Relaxed structures from a DFT study of the C11b WSi2(110) / 7.1 C atoms per nm² / C11b WSi2(110) junction

They can include metastable forms and reference structures, such as a clean host or a free molecule. Learned potentials proposed many of the starting structures, and made any amorphous part.

The stack (5 C, 78 Si and 39 W atoms), relaxed in r2SCAN under constraints:
122
Lattice="9.0292 0 0 4.4599 7.8509 0 0 0 36" pbc="T T F"
Si 1.114 0.648 6.5
Si 5.629 0.648 6.5
W 3.372 1.963 6.5
W 7.887 1.963 6.5
Si 5.631 3.277 6.5
Si 10.145 3.277 6.5
Si 3.344 4.574 6.5
Si 7.858 4.574 6.5
W 5.602 5.888 6.5
W 10.117 5.888 6.5
Si 7.861 7.203 6.5
Si 12.375 7.203 6.5
W 0 0 8.771
W 4.515 0 8.771
Si 2.258 1.314 8.771
Si 6.773 1.314 8.771
Si 4.486 2.611 8.771
Si 9.001 2.611 8.771
W 2.23 3.925 8.771
W 6.745 3.925 8.771
Si 4.488 5.24 8.771
Si 9.003 5.24 8.771
Si 6.716 6.536 8.771
Si 11.231 6.536 8.771
Si 5.63 0.655 11.044
W 7.895 1.947 11.037
W 3.371 1.961 11.033
Si 5.636 3.268 11.037
Si 10.14 3.275 11.034
Si 3.324 4.576 10.996
Si 7.862 4.571 11.033
W 10.105 5.893 11.034
Si 12.372 7.2 11.04
Si 1.12 0.646 11.056
W 5.602 5.899 11.056
Si 7.861 7.208 11.053
W 6.782 3.857 13.238
Si 4.44 5.147 13.176
W 4.509 0.026 13.347
W 9.018 0.013 13.317
Si 2.281 1.327 13.327
Si 6.793 1.318 13.318
Si 4.523 2.641 13.297
Si 9.04 2.624 13.316
W 11.255 3.938 13.279
Si 8.997 5.242 13.309
Si 11.199 6.559 13.297
Si 6.767 6.533 13.366
C 4.621 5.96 14.859
C 6.055 6.008 15.218
C 6.747 4.741 15.459
Si 5.776 0.69 15.611
Si 1.251 0.883 15.583
W 8.017 2.03 15.571
W 3.511 2.15 15.572
Si 5.75 3.166 15.572
Si 10.173 3.394 15.578
Si 3.322 4.679 15.594
W 10.101 5.953 15.57
Si 12.426 7.25 15.652
Si 8.059 7.483 15.736
C 8.115 4.497 15.912
C 6.286 7.041 16.215
W 0.206 0.163 17.834
W 2.318 4.017 17.82
W 7.04 3.959 17.779
W 4.724 0.119 17.908
Si 2.484 1.445 17.899
Si 6.944 1.386 17.874
Si 9.197 2.676 17.885
Si 4.626 2.941 17.874
Si 9.141 5.372 17.868
Si 11.53 6.526 17.863
Si 6.867 6.577 17.965
Si 3.575 4.71 19.973
Si 1.32 0.763 20.128
Si 5.835 0.767 20.14
W 3.579 2.083 20.136
W 8.077 2.068 20.142
Si 5.819 3.422 20.097
Si 10.341 3.397 20.132
Si 8.057 4.676 20.103
W 10.314 6.004 20.137
Si 8.057 7.317 20.147
Si 12.6 7.277 20.07
W 5.821 6.009 20.176
W 0.196 0.112 22.395
W 4.716 0.114 22.41
Si 2.456 1.424 22.392
Si 6.971 1.421 22.388
Si 4.691 2.732 22.378
Si 9.203 2.724 22.388
W 2.432 4.036 22.39
W 6.946 4.031 22.398
Si 4.674 5.343 22.382
Si 9.199 5.35 22.384
Si 6.915 6.643 22.374
Si 11.439 6.646 22.37
Si 1.313 0.759 24.655
Si 5.828 0.759 24.655
W 3.571 2.073 24.655
W 8.086 2.073 24.655
Si 5.83 3.387 24.655
Si 10.344 3.387 24.655
Si 3.543 4.684 24.655
Si 8.058 4.684 24.655
W 5.801 5.999 24.655
W 10.316 5.999 24.655
Si 8.06 7.313 24.655
Si 12.574 7.313 24.655
W 0.199 0.11 26.926
W 4.714 0.11 26.926
Si 2.458 1.425 26.926
Si 6.972 1.425 26.926
Si 4.685 2.721 26.926
Si 9.2 2.721 26.926
W 2.429 4.036 26.926
W 6.944 4.036 26.926
Si 4.688 5.35 26.926
Si 9.202 5.35 26.926
Si 6.915 6.647 26.926
Si 11.43 6.647 26.926

The stack (5 C, 78 Si and 39 W atoms), relaxed in r2SCAN under constraints:
122
Lattice="9.0292 0 0 4.4599 7.8509 0 0 0 36" pbc="T T F"
Si 1.114 0.648 6.5
Si 5.629 0.648 6.5
W 3.372 1.963 6.5
W 7.887 1.963 6.5
Si 5.631 3.277 6.5
Si 10.145 3.277 6.5
Si 3.344 4.574 6.5
Si 7.858 4.574 6.5
W 5.602 5.888 6.5
W 10.117 5.888 6.5
Si 7.861 7.203 6.5
Si 12.375 7.203 6.5
W 0 0 8.771
W 4.515 0 8.771
Si 2.258 1.314 8.771
Si 6.773 1.314 8.771
Si 4.486 2.611 8.771
Si 9.001 2.611 8.771
W 2.23 3.925 8.771
W 6.745 3.925 8.771
Si 4.488 5.24 8.771
Si 9.003 5.24 8.771
Si 6.716 6.536 8.771
Si 11.231 6.536 8.771
Si 1.108 0.643 11.045
Si 5.628 0.649 11.013
Si 5.625 3.285 11.033
Si 10.149 3.274 11.021
Si 3.344 4.576 11.037
Si 7.856 4.577 11.013
W 5.59 5.889 11.047
W 10.126 5.898 11.03
Si 7.864 7.205 11.017
Si 12.382 7.201 11.029
W 3.371 1.961 11.059
W 7.885 1.961 11.078
Si 9.048 5.154 13.214
Si 6.737 6.599 13.21
Si 2.241 1.332 13.335
Si 6.746 1.315 13.313
Si 4.473 2.608 13.307
Si 9.014 2.595 13.334
W 6.787 3.91 13.315
W 11.263 3.944 13.311
Si 11.205 6.555 13.291
W 8.938 7.834 13.336
Si 4.555 5.201 13.386
W 4.465 7.832 13.399
C 7.907 5.22 14.934
C 7.924 6.708 15.012
C 4.639 6.024 15.142
W 9.998 5.986 15.514
Si 5.555 0.719 15.579
W 3.29 1.995 15.589
W 7.813 2.058 15.575
Si 5.528 3.255 15.603
Si 10.074 3.34 15.604
C 7.23 4.196 15.625
Si 3.225 4.656 15.58
Si 1.073 0.775 15.658
Si 12.256 7.261 15.659
C 7.307 7.499 16.069
Si 5.846 6.389 16.641
W 4.339 0.145 17.77
W 6.58 4.042 17.763
W 11.15 4.063 17.833
Si 11.051 6.662 17.842
W 8.831 0.158 17.901
Si 6.611 1.414 17.864
Si 4.342 2.732 17.884
Si 8.869 2.764 17.865
Si 8.779 5.43 17.857
Si 2.09 1.416 17.967
Si 4.325 5.354 18.091
Si 7.654 7.304 20.003
Si 0.964 0.734 20.139
Si 5.439 0.764 20.124
W 3.2 2.098 20.143
W 7.705 2.106 20.104
Si 9.961 3.405 20.144
Si 7.659 4.736 20.093
W 9.939 6.005 20.116
Si 12.188 7.325 20.147
Si 5.457 3.396 20.159
Si 3.16 4.697 20.192
W 5.405 5.991 20.215
W 4.337 0.125 22.388
W 8.846 0.139 22.402
Si 2.081 1.436 22.404
Si 6.592 1.44 22.4
Si 4.313 2.739 22.421
Si 8.824 2.741 22.405
W 6.579 4.044 22.407
W 11.076 4.05 22.414
Si 4.316 5.367 22.403
Si 8.821 5.367 22.389
Si 6.557 6.672 22.42
Si 11.052 6.665 22.417
Si 0.938 0.777 24.672
Si 5.452 0.777 24.672
W 3.196 2.091 24.672
W 7.711 2.091 24.672
Si 5.454 3.405 24.672
Si 9.969 3.405 24.672
Si 3.168 4.702 24.672
Si 7.682 4.702 24.672
W 5.426 6.016 24.672
W 9.941 6.016 24.672
Si 7.684 7.331 24.672
Si 12.199 7.331 24.672
W 4.338 0.128 26.943
W 8.853 0.128 26.943
Si 2.082 1.443 26.943
Si 6.597 1.443 26.943
Si 4.31 2.739 26.943
Si 8.825 2.739 26.943
W 6.568 4.054 26.943
W 11.083 4.054 26.943
Si 4.312 5.368 26.943
Si 8.827 5.368 26.943
Si 6.54 6.665 26.943
Si 11.055 6.665 26.943

The stack (5 C, 78 Si and 39 W atoms), relaxed in r2SCAN under constraints:
122
Lattice="9.0292 0 0 4.4599 7.8509 0 0 0 36" pbc="T T F"
Si 1.114 0.648 6.5
Si 5.629 0.648 6.5
W 3.372 1.963 6.5
W 7.887 1.963 6.5
Si 5.631 3.277 6.5
Si 10.145 3.277 6.5
Si 3.344 4.574 6.5
Si 7.858 4.574 6.5
W 5.602 5.888 6.5
W 10.117 5.888 6.5
Si 7.861 7.203 6.5
Si 12.375 7.203 6.5
W 0 0 8.771
W 4.515 0 8.771
Si 2.258 1.314 8.771
Si 6.773 1.314 8.771
Si 4.486 2.611 8.771
Si 9.001 2.611 8.771
W 2.23 3.925 8.771
W 6.745 3.925 8.771
Si 4.488 5.24 8.771
Si 9.003 5.24 8.771
Si 6.716 6.536 8.771
Si 11.231 6.536 8.771
Si 1.122 0.65 11.029
Si 5.625 0.648 11.04
W 3.377 1.962 11.025
Si 5.616 3.282 11.035
Si 10.142 3.275 11.025
Si 7.855 4.576 11.025
W 5.604 5.897 11.016
Si 7.859 7.206 11.032
W 7.885 1.953 11.061
Si 3.36 4.586 11.062
W 10.118 5.893 11.051
Si 12.381 7.195 11.052
Si 6.734 6.488 13.229
W 9.039 0.064 13.339
Si 2.246 1.322 13.31
Si 6.735 1.296 13.335
Si 4.488 2.628 13.3
Si 9.017 2.633 13.286
W 6.756 3.89 13.282
W 11.247 3.908 13.261
Si 9.006 5.219 13.304
Si 11.237 6.542 13.338
W 8.942 7.848 13.332
Si 4.562 5.31 13.512
C 1.644 0.392 15.138
W 3.333 1.969 15.54
Si 5.412 3.633 15.524
C 7.315 4.038 15.484
C 0.347 0.494 15.649
Si 5.593 0.665 15.565
W 7.855 1.981 15.567
Si 10.037 3.251 15.565
Si 3.024 4.425 15.566
C 4.582 5.332 15.569
W 10.07 5.907 15.591
Si 12.544 6.893 15.602
Si 7.661 7.123 15.565
C 7.865 5.217 15.995
Si 4.555 5.327 17.61
W 4.463 0.029 17.801
Si 6.705 1.346 17.796
Si 2.211 1.384 17.826
Si 4.46 2.67 17.791
Si 8.997 2.672 17.844
W 6.774 3.957 17.794
Si 8.973 5.282 17.82
Si 11.214 6.586 17.829
W 8.972 0.086 17.851
W 11.207 3.981 17.873
Si 6.65 6.633 17.904
Si 1.084 0.703 20.105
Si 5.594 0.703 20.091
W 3.344 2.018 20.08
W 7.846 2.023 20.072
Si 5.593 3.343 20.076
Si 10.109 3.333 20.105
Si 3.332 4.64 20.069
Si 7.834 4.638 20.101
W 5.579 5.943 20.12
W 10.086 5.95 20.109
Si 12.339 7.243 20.095
Si 7.83 7.257 20.099
W 4.482 0.063 22.365
W 8.994 0.063 22.364
Si 2.227 1.374 22.368
Si 6.737 1.371 22.361
Si 4.457 2.671 22.36
Si 8.969 2.67 22.365
W 6.714 3.978 22.362
W 11.23 3.983 22.36
Si 4.452 5.296 22.376
Si 8.97 5.297 22.371
Si 6.683 6.595 22.359
Si 11.2 6.596 22.364
Si 1.081 0.707 24.632
Si 5.595 0.707 24.632
W 3.339 2.022 24.632
W 7.854 2.022 24.632
Si 5.597 3.336 24.632
Si 10.112 3.336 24.632
Si 3.311 4.633 24.632
Si 7.825 4.633 24.632
W 5.569 5.947 24.632
W 10.084 5.947 24.632
Si 7.827 7.262 24.632
Si 12.342 7.262 24.632
W 4.481 0.059 26.903
W 8.996 0.059 26.903
Si 2.225 1.374 26.903
Si 6.74 1.374 26.903
Si 4.453 2.67 26.903
Si 8.968 2.67 26.903
W 6.711 3.985 26.903
W 11.226 3.985 26.903
Si 4.455 5.299 26.903
Si 8.97 5.299 26.903
Si 6.683 6.596 26.903
Si 11.198 6.596 26.903

The stack (5 C, 78 Si and 39 W atoms), relaxed in r2SCAN under constraints:
122
Lattice="9.0292 0 0 4.4599 7.8509 0 0 0 36" pbc="T T F"
Si 1.114 0.648 6.5
Si 5.629 0.648 6.5
W 3.372 1.963 6.5
W 7.887 1.963 6.5
Si 5.631 3.277 6.5
Si 10.145 3.277 6.5
Si 3.344 4.574 6.5
Si 7.858 4.574 6.5
W 5.602 5.888 6.5
W 10.117 5.888 6.5
Si 7.861 7.203 6.5
Si 12.375 7.203 6.5
W 0 0 8.771
W 4.515 0 8.771
Si 2.258 1.314 8.771
Si 6.773 1.314 8.771
Si 4.486 2.611 8.771
Si 9.001 2.611 8.771
W 2.23 3.925 8.771
W 6.745 3.925 8.771
Si 4.488 5.24 8.771
Si 9.003 5.24 8.771
Si 6.716 6.536 8.771
Si 11.231 6.536 8.771
Si 1.123 0.648 11.014
Si 5.629 0.649 11.025
W 3.373 1.965 11.025
Si 5.63 3.276 11.035
Si 10.147 3.283 11.045
Si 7.858 4.57 11.05
W 5.606 5.879 11.03
W 10.108 5.883 11.048
Si 12.372 7.194 11.022
W 7.883 1.972 11.062
Si 3.35 4.577 11.056
Si 7.853 7.194 11.051
W 4.503 0.014 13.288
W 9.023 0.016 13.26
Si 2.242 1.32 13.272
Si 6.763 1.29 13.302
Si 4.486 2.606 13.295
Si 9.023 2.619 13.335
W 2.276 3.923 13.333
Si 4.527 5.254 13.313
Si 6.675 6.495 13.29
Si 11.238 6.54 13.279
W 6.753 3.916 13.401
Si 9 5.24 13.358
Si 7.611 7.278 15.388
Si 1.062 0.723 15.547
W 10.223 5.903 15.523
Si 12.307 7.175 15.489
Si 5.592 0.629 15.569
W 3.316 1.934 15.576
W 7.865 1.921 15.58
Si 5.544 3.157 15.553
C 7.227 4.022 15.632
Si 10.093 3.327 15.652
Si 3.319 4.582 15.653
C 4.605 6.075 16.342
C 5.816 6.821 16.407
C 8.398 6.1 16.524
C 7.783 4.867 16.614
W 8.945 7.753 17.845
Si 2.233 1.248 17.913
Si 6.748 1.15 17.875
Si 4.445 2.488 17.889
Si 8.998 2.562 17.879
W 6.701 3.704 17.891
W 2.269 3.806 17.901
Si 6.822 6.347 17.939
W 13.405 7.778 17.885
Si 4.436 5.05 17.969
Si 11.103 6.354 17.957
Si 1.107 0.518 20.149
Si 5.61 0.517 20.142
W 7.875 1.829 20.144
Si 10.104 3.191 20.12
Si 7.875 4.456 20.072
W 5.586 5.777 20.135
Si 7.872 7.05 20.134
Si 12.348 7.068 20.149
W 3.354 1.826 20.168
Si 5.606 3.148 20.168
Si 3.315 4.451 20.183
W 10.112 5.775 20.216
Si 2.236 1.185 22.415
Si 6.756 1.184 22.416
Si 4.471 2.483 22.429
Si 8.986 2.484 22.408
W 2.213 3.79 22.425
W 6.727 3.801 22.412
Si 4.47 5.114 22.427
Si 8.975 5.106 22.426
Si 6.705 6.411 22.417
Si 11.211 6.41 22.406
W 4.446 7.722 22.423
W 8.953 7.729 22.426
Si 1.095 0.52 24.686
Si 5.61 0.52 24.686
W 3.353 1.835 24.686
W 7.868 1.835 24.686
Si 5.612 3.149 24.686
Si 10.126 3.149 24.686
Si 3.325 4.446 24.686
Si 7.84 4.446 24.686
W 5.583 5.76 24.686
W 10.098 5.76 24.686
Si 7.842 7.074 24.686
Si 12.356 7.074 24.686
Si 2.24 1.186 26.957
Si 6.754 1.186 26.957
Si 4.467 2.483 26.957
Si 8.982 2.483 26.957
W 2.211 3.797 26.957
W 6.726 3.797 26.957
Si 4.469 5.112 26.957
Si 8.984 5.112 26.957
Si 6.697 6.408 26.957
Si 11.212 6.408 26.957
W 4.441 7.723 26.957
W 8.956 7.723 26.957

The stack (5 C, 78 Si and 39 W atoms), relaxed in r2SCAN under constraints:
122
Lattice="9.0292 0 0 4.4599 7.8509 0 0 0 36" pbc="T T F"
Si 1.114 0.648 6.5
Si 5.629 0.648 6.5
W 3.372 1.963 6.5
W 7.887 1.963 6.5
Si 5.631 3.277 6.5
Si 10.145 3.277 6.5
Si 3.344 4.574 6.5
Si 7.858 4.574 6.5
W 5.602 5.888 6.5
W 10.117 5.888 6.5
Si 7.861 7.203 6.5
Si 12.375 7.203 6.5
W 0 0 8.771
W 4.515 0 8.771
Si 2.258 1.314 8.771
Si 6.773 1.314 8.771
Si 4.486 2.611 8.771
Si 9.001 2.611 8.771
W 2.23 3.925 8.771
W 6.745 3.925 8.771
Si 4.488 5.24 8.771
Si 9.003 5.24 8.771
Si 6.716 6.536 8.771
Si 11.231 6.536 8.771
Si 1.114 0.648 11.039
Si 5.627 0.653 11.033
Si 5.643 3.273 11.018
Si 10.146 3.284 11.012
Si 3.326 4.577 11.003
Si 7.864 4.571 11.049
W 10.116 5.896 11.041
Si 7.87 7.211 11.014
Si 12.373 7.2 11.023
W 3.373 1.97 11.063
W 7.888 1.956 11.054
W 5.602 5.892 11.075
Si 4.465 5.175 13.223
W 4.506 0.007 13.319
Si 2.263 1.307 13.324
Si 6.766 1.326 13.323
Si 4.498 2.628 13.316
Si 9.051 2.568 13.263
W 6.827 3.863 13.345
W 11.253 3.953 13.31
Si 8.993 5.239 13.324
Si 6.762 6.552 13.271
Si 11.203 6.566 13.288
W 9.01 0.022 13.353
C 4.773 6.058 14.906
C 8.163 4.39 15.119
C 6.262 6.055 15.13
Si 3.343 4.651 15.537
C 6.793 4.729 15.534
Si 5.621 0.688 15.572
Si 1.097 0.851 15.631
W 3.352 2.038 15.575
W 7.822 2.129 15.577
Si 10.103 3.366 15.568
W 10.079 5.949 15.564
Si 12.411 7.245 15.648
Si 7.791 7.324 15.593
C 6.049 3.451 15.735
W 4.438 0.095 17.817
Si 6.72 1.39 17.845
Si 4.464 2.728 17.829
Si 8.965 2.747 17.826
W 6.674 4.014 17.822
W 11.255 4.04 17.794
Si 8.941 5.337 17.844
Si 11.179 6.643 17.842
W 8.983 0.134 17.862
Si 2.221 1.433 17.875
Si 4.48 5.369 17.907
Si 6.619 6.624 17.885
Si 1.074 0.767 20.14
Si 5.573 0.761 20.115
W 3.326 2.079 20.111
W 7.837 2.083 20.076
Si 5.578 3.392 20.114
Si 10.101 3.393 20.113
Si 3.303 4.688 20.115
Si 7.81 4.688 20.132
W 5.55 6.005 20.144
W 10.061 5.996 20.093
Si 7.801 7.311 20.115
Si 12.318 7.31 20.135
W 4.467 0.114 22.374
W 8.975 0.12 22.376
Si 2.21 1.431 22.397
Si 6.722 1.431 22.392
Si 4.437 2.725 22.396
Si 8.949 2.727 22.393
W 6.696 4.037 22.377
W 11.206 4.041 22.374
Si 4.435 5.352 22.404
Si 8.953 5.354 22.395
Si 6.669 6.654 22.407
Si 11.178 6.65 22.399
Si 1.063 0.763 24.656
Si 5.577 0.763 24.656
W 3.321 2.077 24.656
W 7.836 2.077 24.656
Si 5.579 3.392 24.656
Si 10.094 3.392 24.656
Si 3.293 4.688 24.656
Si 7.807 4.688 24.656
W 5.551 6.003 24.656
W 10.066 6.003 24.656
Si 7.809 7.317 24.656
Si 12.324 7.317 24.656
W 4.463 0.115 26.927
W 8.978 0.115 26.927
Si 2.207 1.429 26.927
Si 6.722 1.429 26.927
Si 4.435 2.726 26.927
Si 8.95 2.726 26.927
W 6.693 4.04 26.927
W 11.208 4.04 26.927
Si 4.437 5.354 26.927
Si 8.952 5.354 26.927
Si 6.665 6.651 26.927
Si 11.18 6.651 26.927

One of the parted halves (5 C, 38 Si and 19 W atoms), relaxed in r2SCAN with the first 24 atoms held:
62
Lattice="9.0292 0 0 4.4599 7.8509 0 0 0 36" pbc="T T F"
Si 1.114 0.648 6.5
Si 5.629 0.648 6.5
W 3.372 1.963 6.5
W 7.887 1.963 6.5
Si 5.631 3.277 6.5
Si 10.145 3.277 6.5
Si 3.344 4.574 6.5
Si 7.858 4.574 6.5
W 5.602 5.888 6.5
W 10.117 5.888 6.5
Si 7.861 7.203 6.5
Si 12.375 7.203 6.5
W 0 0 8.771
W 4.515 0 8.771
Si 2.258 1.314 8.771
Si 6.773 1.314 8.771
Si 4.486 2.611 8.771
Si 9.001 2.611 8.771
W 2.23 3.925 8.771
W 6.745 3.925 8.771
Si 4.488 5.24 8.771
Si 9.003 5.24 8.771
Si 6.716 6.536 8.771
Si 11.231 6.536 8.771
Si 1.131 0.654 11.038
W 7.898 1.948 11.027
W 3.38 1.971 11.043
Si 5.614 3.268 11.031
Si 7.868 4.572 11.044
W 5.603 5.896 10.991
W 10.118 5.887 11.019
Si 12.366 7.189 11.037
Si 5.631 0.647 11.059
Si 10.152 3.279 11.058
Si 3.364 4.582 11.07
Si 7.856 7.202 11.054
W 9.009 0.017 13.249
W 6.773 3.913 13.202
W 4.488 0.002 13.311
Si 6.743 1.323 13.312
Si 9.032 2.62 13.322
W 2.263 3.954 13.325
Si 8.959 5.228 13.324
Si 6.663 6.507 13.266
Si 11.257 6.534 13.323
Si 2.244 1.288 13.367
Si 4.506 2.652 13.409
Si 4.55 5.243 13.367
W 7.968 1.828 15.443
W 10.013 5.861 15.44
W 3.318 1.897 15.498
Si 5.697 0.863 15.557
Si 10.11 3.269 15.575
Si 7.664 4.33 15.581
Si 12.203 7.187 15.586
Si 1.144 0.55 15.703
C 8.605 7.688 15.7
Si 3.219 4.481 15.867
C 4.431 5.935 16.169
C 8.167 6.456 16.211
C 5.683 6.467 16.336
C 6.941 5.834 16.405

One of the parted halves (1 C, 32 Si and 16 W atoms), relaxed in r2SCAN with the first 24 atoms held:
49
Lattice="9.0292 0 0 4.4599 7.8509 0 0 0 36" pbc="T T F"
Si 1.114 0.648 6.5
Si 5.629 0.648 6.5
W 3.372 1.963 6.5
W 7.887 1.963 6.5
Si 5.631 3.277 6.5
Si 10.145 3.277 6.5
Si 3.344 4.574 6.5
Si 7.858 4.574 6.5
W 5.602 5.888 6.5
W 10.117 5.888 6.5
Si 7.861 7.203 6.5
Si 12.375 7.203 6.5
W 0 0 8.771
W 4.515 0 8.771
Si 2.258 1.314 8.771
Si 6.773 1.314 8.771
Si 4.486 2.611 8.771
Si 9.001 2.611 8.771
W 2.23 3.925 8.771
W 6.745 3.925 8.771
Si 4.488 5.24 8.771
Si 9.003 5.24 8.771
Si 6.716 6.536 8.771
Si 11.231 6.536 8.771
Si 5.627 0.659 11.047
W 3.361 1.97 11.006
W 7.898 1.955 11.006
Si 5.632 3.265 11.047
Si 7.877 4.58 11.043
W 5.609 5.88 11.014
W 10.11 5.896 11.014
Si 7.842 7.196 11.043
Si 1.121 0.643 11.078
Si 10.138 3.281 11.078
Si 3.356 4.576 11.066
Si 12.363 7.199 11.066
W 4.436 0.04 13.167
W 6.824 3.885 13.167
W 2.292 3.994 13.221
W 13.427 7.781 13.221
Si 2.228 1.373 13.334
Si 6.775 1.352 13.343
Si 4.484 2.572 13.344
Si 9.032 2.552 13.334
Si 4.73 5.079 13.382
Si 8.983 5.271 13.377
Si 6.736 6.504 13.377
Si 10.989 6.697 13.382
C 3.345 5.887 14.147

One of the parted halves (5 C, 38 Si and 19 W atoms), relaxed in r2SCAN with the first 24 atoms held:
62
Lattice="9.0292 0 0 4.4599 7.8509 0 0 0 36" pbc="T T F"
Si 1.114 0.648 6.5
Si 5.629 0.648 6.5
W 3.372 1.963 6.5
W 7.887 1.963 6.5
Si 5.631 3.277 6.5
Si 10.145 3.277 6.5
Si 3.344 4.574 6.5
Si 7.858 4.574 6.5
W 5.602 5.888 6.5
W 10.117 5.888 6.5
Si 7.861 7.203 6.5
Si 12.375 7.203 6.5
W 0 0 8.771
W 4.515 0 8.771
Si 2.258 1.314 8.771
Si 6.773 1.314 8.771
Si 4.486 2.611 8.771
Si 9.001 2.611 8.771
W 2.23 3.925 8.771
W 6.745 3.925 8.771
Si 4.488 5.24 8.771
Si 9.003 5.24 8.771
Si 6.716 6.536 8.771
Si 11.231 6.536 8.771
W 7.9 1.949 11.041
W 3.361 1.969 11.019
Si 5.617 3.271 11.043
Si 10.144 3.266 11.048
Si 7.875 4.577 11.009
W 5.596 5.901 11.001
W 10.116 5.882 11.021
Si 7.85 7.207 11.023
Si 1.12 0.65 11.091
Si 5.631 0.656 11.064
Si 3.351 4.581 11.051
Si 12.38 7.2 11.063
W 4.518 0.022 13.23
W 6.747 3.892 13.17
Si 6.781 6.497 13.219
Si 4.513 2.633 13.318
W 2.249 3.933 13.275
Si 8.964 5.243 13.3
Si 11.183 6.552 13.31
Si 2.292 1.269 13.442
Si 6.742 1.309 13.38
Si 9.021 2.621 13.355
Si 4.557 5.205 13.379
W 4.472 7.799 13.375
C 4.509 6.175 15.218
W 7.971 1.94 15.496
W 3.46 2.187 15.506
W 9.947 5.807 15.473
Si 5.438 0.601 15.573
Si 10.223 3.163 15.611
Si 5.914 3.49 15.598
Si 3.186 4.664 15.561
Si 12.066 7.303 15.598
Si 1.332 0.605 15.731
C 5.786 6.422 15.865
C 6.618 5.338 16.105
C 8.709 4.015 16.233
C 8.036 5.212 16.241

One of the parted halves (40 Si and 20 W atoms), relaxed in r2SCAN with the first 24 atoms held:
60
Lattice="9.0292 0 0 4.4599 7.8509 0 0 0 36" pbc="T T F"
Si 1.12 0.801 24.689
Si 5.635 0.801 24.689
W 3.379 2.115 24.689
W 7.893 2.115 24.689
Si 5.637 3.43 24.689
Si 10.151 3.43 24.689
Si 3.35 4.727 24.689
Si 7.865 4.727 24.689
W 5.608 6.041 24.689
W 10.123 6.041 24.689
Si 7.867 7.355 24.689
Si 12.381 7.355 24.689
W 4.521 0.153 26.96
W 9.035 0.153 26.96
Si 2.265 1.467 26.96
Si 6.779 1.467 26.96
Si 4.492 2.764 26.96
Si 9.007 2.764 26.96
W 6.751 4.078 26.96
W 11.265 4.078 26.96
Si 4.495 5.393 26.96
Si 9.009 5.393 26.96
Si 6.722 6.689 26.96
Si 11.237 6.689 26.96
Si 2.289 1.48 17.844
Si 6.803 1.48 17.844
Si 4.468 2.748 17.844
Si 8.982 2.748 17.844
Si 4.519 5.406 17.844
Si 9.033 5.406 17.845
Si 6.697 6.674 17.844
Si 11.212 6.674 17.845
W 4.52 0.152 17.999
W 9.035 0.151 17.999
W 6.75 4.077 17.999
W 11.265 4.077 17.999
Si 1.121 0.802 20.129
Si 5.636 0.802 20.129
Si 5.635 3.428 20.129
Si 10.149 3.428 20.129
Si 3.351 4.727 20.129
Si 7.867 4.727 20.129
Si 7.865 7.354 20.13
Si 12.379 7.353 20.13
W 3.378 2.114 20.182
W 7.893 2.115 20.182
W 5.608 6.04 20.182
W 10.123 6.04 20.183
W 4.521 0.152 22.433
W 9.035 0.152 22.433
Si 2.257 1.463 22.416
Si 6.771 1.462 22.416
Si 4.5 2.768 22.416
Si 9.015 2.768 22.416
W 6.751 4.078 22.433
W 11.265 4.078 22.433
Si 4.487 5.388 22.416
Si 9.001 5.388 22.416
Si 6.73 6.693 22.416
Si 11.244 6.693 22.416

One of the parted halves (32 Si and 16 W atoms), relaxed in r2SCAN with the first 24 atoms held:
48
Lattice="9.0292 0 0 4.4599 7.8509 0 0 0 36" pbc="T T F"
Si 1.114 0.648 6.5
Si 5.629 0.648 6.5
W 3.372 1.963 6.5
W 7.887 1.963 6.5
Si 5.631 3.277 6.5
Si 10.145 3.277 6.5
Si 3.344 4.574 6.5
Si 7.858 4.574 6.5
W 5.602 5.888 6.5
W 10.117 5.888 6.5
Si 7.861 7.203 6.5
Si 12.375 7.203 6.5
W 0 0 8.771
W 4.515 0 8.771
Si 2.258 1.314 8.771
Si 6.773 1.314 8.771
Si 4.486 2.611 8.771
Si 9.001 2.611 8.771
W 2.23 3.925 8.771
W 6.745 3.925 8.771
Si 4.488 5.24 8.771
Si 9.003 5.24 8.771
Si 6.716 6.536 8.771
Si 11.231 6.536 8.771
W 3.373 1.962 11.013
W 7.888 1.962 11.012
W 5.603 5.888 11.012
W 10.118 5.887 11.013
Si 1.12 0.65 11.06
Si 5.634 0.65 11.06
Si 5.627 3.274 11.06
Si 10.141 3.274 11.06
Si 3.349 4.576 11.059
Si 7.863 4.575 11.06
Si 7.857 7.199 11.06
Si 12.371 7.199 11.06
W 2.232 3.924 13.185
W 6.746 3.924 13.185
W 4.461 7.849 13.185
W 8.976 7.85 13.185
Si 2.287 1.329 13.353
Si 6.802 1.329 13.352
Si 4.46 2.594 13.353
Si 8.974 2.594 13.353
Si 4.517 5.254 13.352
Si 9.032 5.255 13.353
Si 6.69 6.519 13.353
Si 11.205 6.519 13.353
